Relaxed structures from a DFT study of these cases:
- an O vacancy near the interface of amorphous HfO2 on amorphous In3GaZn2O8
- an O vacancy with added F near the interface of amorphous HfO2 on amorphous In3GaZn2O8

They can include metastable forms and reference structures, such as a clean host or a free molecule. Learned potentials proposed many of the starting structures, and made any amorphous part.

A periodic cell (FGa10Hf40In30O159Zn20, charge +1), relaxed in HSE06:
260
Lattice="11 0 0 0 11 0 0 0 26.6804" pbc="T T T"
O 4.306 5.781 0.338
In 1.711 9.249 0.266
O 5.024 0.031 0.551
Ga 0.819 4.08 0.736
O 3.463 8.284 0.739
In 9.621 1.826 0.942
O 10.507 5.401 0.925
Zn 4.999 1.885 1.113
O 0.407 7.776 1.115
O 6.991 5.325 1.435
Zn 6.895 7.419 1.43
O 7.414 9.651 1.47
O 8.855 7.352 1.594
In 9.595 9.401 1.798
O 0.548 2.611 1.885
O 0.68 10.197 1.909
In 1.836 0.946 1.972
O 1.913 5.012 2.034
In 4.833 9.512 1.967
In 3.648 6.516 2.122
Zn 7.188 0.431 2.217
In 8.859 5.282 2.332
Zn 5.889 4.122 2.404
Ga 0.714 6.445 2.385
O 9.209 0.414 2.48
O 3.506 2.147 2.46
O 6.378 2.273 2.544
O 9.104 3.221 2.757
O 5.365 7.619 2.779
O 3.094 10.405 2.934
Zn 2.99 3.807 3.322
O 2.096 7.324 3.276
O 4.575 5.015 3.463
O 5.769 10.706 3.552
O 10.512 5.892 3.665
In 1.529 9.226 3.698
Zn 4.21 0.84 3.812
In 10.936 3.459 3.92
O 10.249 9.094 3.893
Zn 7.722 2.408 3.974
O 0.622 1.339 4.165
O 7.916 5.631 4.254
In 9.949 0.134 4.507
In 5.776 6.565 4.661
In 9.246 7.378 4.682
O 1.842 3.77 4.911
O 7.283 8.083 4.876
O 8.022 0.677 4.975
In 6.661 9.932 5.295
O 3.436 1.27 5.506
O 7.09 3.085 5.714
O 9.838 3.673 5.651
O 3.838 6.856 5.692
O 1.856 9.194 5.734
Ga 8.111 4.648 5.856
In 1.48 1.572 6.045
In 2.621 5.229 6.244
O 4.734 9.67 6.31
O 6.328 5.507 6.359
O 10.778 0.148 6.479
Ga 3.347 8.417 6.522
O 9.904 7.975 6.551
Ga 4.313 0.369 6.82
Zn 5.534 3.609 6.889
Zn 0.341 9.238 6.938
In 7.631 1.418 6.992
O 7.405 10.359 7.202
O 5.537 1.557 7.398
O 8.841 5.341 7.434
O 3.839 4.214 7.514
O 1.036 5.516 7.481
In 10.574 4.005 7.68
F 2.804 0.212 7.888
O 0.948 2.294 7.921
Ga 9.173 7.076 7.936
O 9.122 2.31 8.066
Zn 6.399 6.058 8.176
O 2.849 8.113 8.272
In 10.377 0.595 8.54
O 7.557 7.558 8.742
O 6.358 4.077 8.806
O 0.521 9.784 8.843
Zn 1.498 6.718 8.98
In 7.035 9.659 9.088
O 10.436 7.029 9.285
Zn 5.412 1.305 9.426
Zn 2.066 2.069 9.481
In 4.334 4.467 9.557
O 4.99 10.38 9.58
O 7.297 1.239 9.682
In 8.042 3.355 9.747
In 2.606 9.688 9.65
O 9.066 10.05 9.701
O 10.053 4.239 9.79
O 5.291 6.409 9.841
O 3.983 2.458 9.897
Ga 10.509 8.815 10.245
O 2.672 5.649 10.256
O 10.454 1.224 10.497
O 2.316 0.456 10.679
O 1.348 8.059 10.705
Ga 9.815 5.911 10.775
In 7.028 7.053 10.996
O 6.659 9.073 11.143
In 8.548 0.577 11.219
O 1.645 2.962 11.229
O 8.03 5.266 11.163
In 3.809 7.145 11.179
O 9.179 7.671 11.316
In 10.597 3.038 11.621
O 3.596 9.123 11.577
Ga 5.182 10.123 11.552
Zn 0.781 0.397 11.849
O 8.506 2.696 11.751
In 3.599 1.92 11.945
O 4.055 4.069 12.113
In 2.042 4.787 12.128
O 10.822 9.693 12.068
O 5.444 0.884 12.206
O 10.885 5.232 12.162
O 5.443 6.74 12.559
In 1.326 8.32 12.795
Zn 8.045 4.208 12.903
O 8.082 10.709 13.004
O 2.625 6.601 13.15
In 9.134 8.807 13.079
O 10.827 1.516 13.153
Ga 4.99 5.091 13.286
O 2.609 0.986 13.532
O 5.228 9.864 13.666
O 6.397 4.073 13.8
O 10.705 7.487 13.848
O 1.231 3.93 13.952
Zn 5.893 8.055 13.996
O 7.751 7.743 14.09
Hf 6.381 0.424 14.22
Zn 3.391 10.366 14.338
O 9.207 4.577 14.407
Hf 10.97 5.577 14.378
O 2.249 8.765 14.65
Zn 9.799 0.731 14.701
Hf 1.198 2.023 14.693
O 4.328 5.306 15.012
O 5.21 1.921 15.089
O 8.09 0.438 15.388
Hf 3.145 7.006 15.361
O 0.509 10.954 15.384
Zn 8.292 6.731 15.58
O 10.456 2.439 15.662
O 4.904 7.988 15.674
Hf 5.832 3.894 15.779
O 1.487 5.923 15.812
O 2.471 2.381 16.229
O 10.007 5.95 16.247
O 5.879 10.774 16.188
O 3.13 10.721 16.286
O 7.491 2.798 16.379
Hf 9.258 3.862 16.438
O 6.965 5.447 16.383
Hf 1.379 9.742 16.684
Hf 4.353 1.213 16.854
O 7.645 7.941 17.068
Hf 5.818 8.942 17.213
Hf 7.791 0.915 17.321
O 4.678 3.386 17.342
O 2.493 7.836 17.26
O 10.803 8.293 17.381
O 0.141 4.12 17.595
Hf 0.648 6.418 17.644
O 9.477 10.691 17.671
Hf 2.018 3.318 17.913
O 9.25 2.087 18.241
O 8.638 4.66 18.216
O 5.952 1.273 18.332
Hf 9.049 8.814 18.347
Hf 7.085 6.026 18.353
O 5.314 7.397 18.434
O 4.501 9.904 18.532
O 7.227 10.028 18.528
O 1.295 10.682 18.474
O 3.368 1.893 18.681
O 2.184 5.188 18.706
O 0.901 2.142 19.126
Hf 10.49 0.576 19.232
O 5.984 4.812 19.33
Hf 10.053 3.688 19.437
Hf 3.631 8.156 19.407
Hf 5.246 2.999 19.453
O 10.69 5.889 19.505
O 8.35 7.196 19.502
O 1.516 7.734 19.755
O 10.024 9.498 20
Hf 5.899 10.705 20.039
Hf 2.503 0.684 20.093
O 6.825 2.444 20.524
Hf 1.533 5.792 20.634
O 4.516 1.038 20.735
O 9.836 1.953 20.703
O 8.718 4.508 20.738
O 3.631 6.564 20.66
O 2.72 9.724 20.751
O 5.069 9.035 20.915
O 0.642 0.197 21.003
O 0.491 4.003 21.031
Hf 9.301 6.351 21.142
O 4.303 3.692 21.157
Hf 0.711 9.085 21.194
O 7.322 10.643 21.394
O 2.305 1.932 21.721
O 0.107 6.991 21.882
Hf 7.484 3.498 22.005
Hf 0.325 2.158 22.075
O 8.042 7.612 22.109
Hf 4.388 5.494 22.234
O 6.404 5.215 22.4
O 2.256 5.642 22.535
Hf 3.9 9.147 22.607
Hf 4.152 2.152 22.661
Hf 8.211 9.525 22.67
O 1.962 8.568 22.828
O 10.224 9.412 22.802
O 4.2 0.041 23.136
O 8.847 5.366 23.085
O 6.19 2.364 23.272
O 8.883 2.619 23.287
O 4.793 7.38 23.284
O 4.033 4.051 23.64
O 0.599 0.684 23.727
O 0.42 3.255 23.813
Hf 7.256 6.588 23.807
Hf 1.345 6.871 23.818
O 7.281 8.647 24.272
O 8.609 10.911 24.266
Hf 9.711 4.212 24.547
O 3.208 1.835 24.577
Hf 7.527 1.703 24.68
Hf 10.513 10.257 24.69
O 10.925 5.919 24.907
O 3.731 9.209 24.865
O 6.127 0.196 24.959
O 5.744 5.808 25.015
O 2.802 6.31 25.045
O 0.583 8.513 25.246
Hf 4.116 0.123 25.279
Hf 1.164 1.909 25.261
O 8.03 3.505 25.495
O 8.407 6.253 25.497
Hf 3.843 4.347 25.605
Hf 4.475 7.398 25.599
Hf 7.294 9.885 26.068
O 10.836 0.583 26.196
O 10.582 3.133 26.195
O 9.298 9.152 26.228
O 2.151 3.531 26.277
Zn 6.762 4.7 26.305
O 5.251 3.213 26.448
Hf 10.028 7.12 26.354
O 2.363 0.305 26.522
O 6.032 8.309 26.558
O 7.928 0.963 26.654
